Relaxed structures from a DFT study of gaseous ZrHF; name: fluorohydridozirconium

They can include metastable forms and fragments. An ion may have rearranged or come apart. Learned potentials proposed many of the starting structures.

The neutral form of ZrHF (1 F, 1 H and 1 Zr atoms, triplet), relaxed in ωB97X-D3(BJ):
3
pbc="F F F"
Zr -0.381 0.361 -0.329
H -0.757 -1.472 -0.211
F 1.138 1.111 0.54

The cation of ZrHF (1 F, 1 H and 1 Zr atoms, charge +1, doublet), relaxed in ωB97X-D3(BJ):
3
pbc="F F F"
Zr -0.331 -0.293 -0.523
H -1.13 0.197 1.017
F 1.462 0.096 -0.494

The anion of ZrHF (1 F, 1 H and 1 Zr atoms, charge -1, doublet), relaxed in ωB97X-D3(BJ):
3
pbc="F F F"
Zr -0.354 0.354 -0.278
H -0.843 -1.511 -0.31
F 1.197 1.156 0.588
